Relaxed surfaces of ScAl3 (Pm-3m)

Miller indices refer to the conventional cell with roughly a = 4.1 Å. A slab's termination, or an adsorbate's site, needn't be the most stable one. Unless it was free, the lattice is the bulk crystal's, which may come from another functional.

A (111) slab (21 Al and 7 Sc atoms), relaxed in r2SCAN:
28
Lattice="5.7786 0 0 2.8893 5.0044 0 0 0 29.0546" pbc="T T F"
Al 2.889 0.03 7.317
Al 1.471 2.487 7.317
Al 4.308 2.487 7.317
Sc 0 0 7.485
Al 1.469 0.848 9.765
Al 4.309 0.848 9.765
Al 2.889 3.308 9.765
Sc 5.779 3.336 9.831
Sc 2.889 1.668 12.162
Al 5.779 1.665 12.163
Al 4.331 4.172 12.163
Al 7.226 4.172 12.163
Sc 0 0 14.527
Al 2.889 0 14.527
Al 1.445 2.502 14.527
Al 4.334 2.502 14.527
Al 1.442 0.833 16.891
Al 4.336 0.833 16.891
Al 2.889 3.339 16.891
Sc 5.779 3.336 16.893
Sc 2.889 1.668 19.224
Al 5.779 1.697 19.29
Al 4.359 4.156 19.29
Al 7.198 4.156 19.29
Sc 0 0 21.569
Al 4.36 2.517 21.738
Al 7.197 2.517 21.738
Al 5.779 4.974 21.738

A (100) slab (12 Al and 4 Sc atoms), relaxed in r2SCAN with the first 8 atoms held:
16
Lattice="4.0861 0 0 0 4.0861 0 0 0 29.2013" pbc="T T F"
Al 2.043 0 11.536
Al 0 2.043 11.536
Sc 0 0 13.579
Al 2.043 2.043 13.579
Al 2.043 0 15.622
Al 0 2.043 15.622
Sc 0 0 17.665
Al 2.043 2.043 17.665
Al 2.043 0 7.41
Al 0 2.043 7.41
Al 2.043 2.043 9.445
Sc 0 0 9.501
Al 2.043 0 19.739
Al 0 2.043 19.739
Al 2.043 2.043 21.67
Sc 0 0 21.787

A (110) slab (30 Al and 10 Sc atoms), relaxed in r2SCAN:
40
Lattice="5.7786 0 0 0 8.1722 0 0 0 29.3465" pbc="T T F"
Al 1.487 6.129 7.597
Al 4.291 6.129 7.597
Al 2.889 4.106 8.746
Al 2.889 8.152 8.746
Sc 0 0.011 8.926
Sc 0 4.076 8.926
Al 1.476 2.043 10.224
Al 4.302 2.043 10.224
Al 1.49 6.129 10.332
Al 4.289 6.129 10.332
Al 0 0.022 11.777
Sc 2.889 0.028 11.766
Al 0 4.064 11.777
Sc 2.889 4.058 11.766
Al 1.449 2.043 13.226
Al 4.33 2.043 13.226
Al 1.453 6.129 13.225
Al 4.326 6.129 13.225
Sc 0 0 14.673
Al 2.889 0 14.673
Sc 0 4.086 14.673
Al 2.889 4.086 14.673
Al 1.453 2.043 16.121
Al 4.326 2.043 16.121
Al 1.449 6.129 16.12
Al 4.33 6.129 16.12
Al 0 4.108 17.57
Sc 2.889 4.115 17.58
Sc 2.889 8.144 17.58
Al 0 8.15 17.57
Al 1.49 2.043 19.014
Al 4.289 2.043 19.014
Al 1.476 6.129 19.123
Al 4.302 6.129 19.123
Sc 0 4.097 20.42
Sc 0 8.162 20.42
Al 2.889 0.02 20.601
Al 2.889 4.066 20.601
Al 1.487 2.043 21.749
Al 4.291 2.043 21.749

A (221) slab (48 Al and 16 Sc atoms), relaxed in r2SCAN:
64
Lattice="5.7786 0 0 0 17.3358 0 0 0 25.7962" pbc="T T F"
Al 1.395 1.319 7.558
Al 4.383 1.319 7.558
Al 0 16.315 7.984
Al 2.889 7.559 8.062
Sc 0 7.731 8.102
Sc 2.889 16.344 8.18
Al 1.412 5.305 8.747
Al 4.366 5.305 8.747
Al 1.455 13.905 8.69
Al 4.323 13.905 8.69
Al 0 2.94 9.262
Al 2.889 11.584 9.385
Sc 2.889 2.879 9.518
Sc 0 11.542 9.481
Al 1.468 9.157 10.071
Al 4.31 9.157 10.071
Al 1.416 0.465 10.173
Al 4.362 0.465 10.173
Al 0 6.743 10.829
Al 2.889 15.363 10.835
Sc 2.889 6.743 10.924
Sc 0 15.406 10.903
Al 1.426 4.347 11.501
Al 4.352 4.347 11.501
Al 1.466 13.002 11.499
Al 4.313 13.002 11.499
Sc 0 1.938 12.205
Al 2.889 1.937 12.201
Al 0 10.574 12.179
Sc 2.889 10.591 12.212
Al 1.434 8.197 12.874
Al 4.344 8.197 12.874
Al 1.434 16.844 12.922
Al 4.344 16.844 12.922
Sc 0 5.767 13.592
Al 2.889 5.768 13.596
Sc 2.889 14.45 13.584
Al 0 14.466 13.618
Al 1.426 3.358 14.295
Al 4.352 3.358 14.295
Al 1.466 12.038 14.297
Al 4.313 12.038 14.297
Sc 2.889 0.962 14.873
Sc 0 9.635 14.893
Al 0 0.961 14.968
Al 2.889 9.677 14.961
Al 1.416 7.239 15.623
Al 4.362 7.239 15.623
Al 1.468 15.883 15.725
Al 4.31 15.883 15.725
Sc 2.889 4.826 16.278
Sc 0 13.498 16.315
Al 2.889 13.457 16.411
Al 0 4.764 16.534
Al 1.412 2.4 17.049
Al 4.366 2.4 17.049
Al 1.455 11.136 17.106
Al 4.323 11.136 17.106
Sc 2.889 8.697 17.616
Al 2.889 0.146 17.734
Sc 0 17.31 17.694
Al 0 8.726 17.812
Al 1.395 6.386 18.238
Al 4.383 6.386 18.238
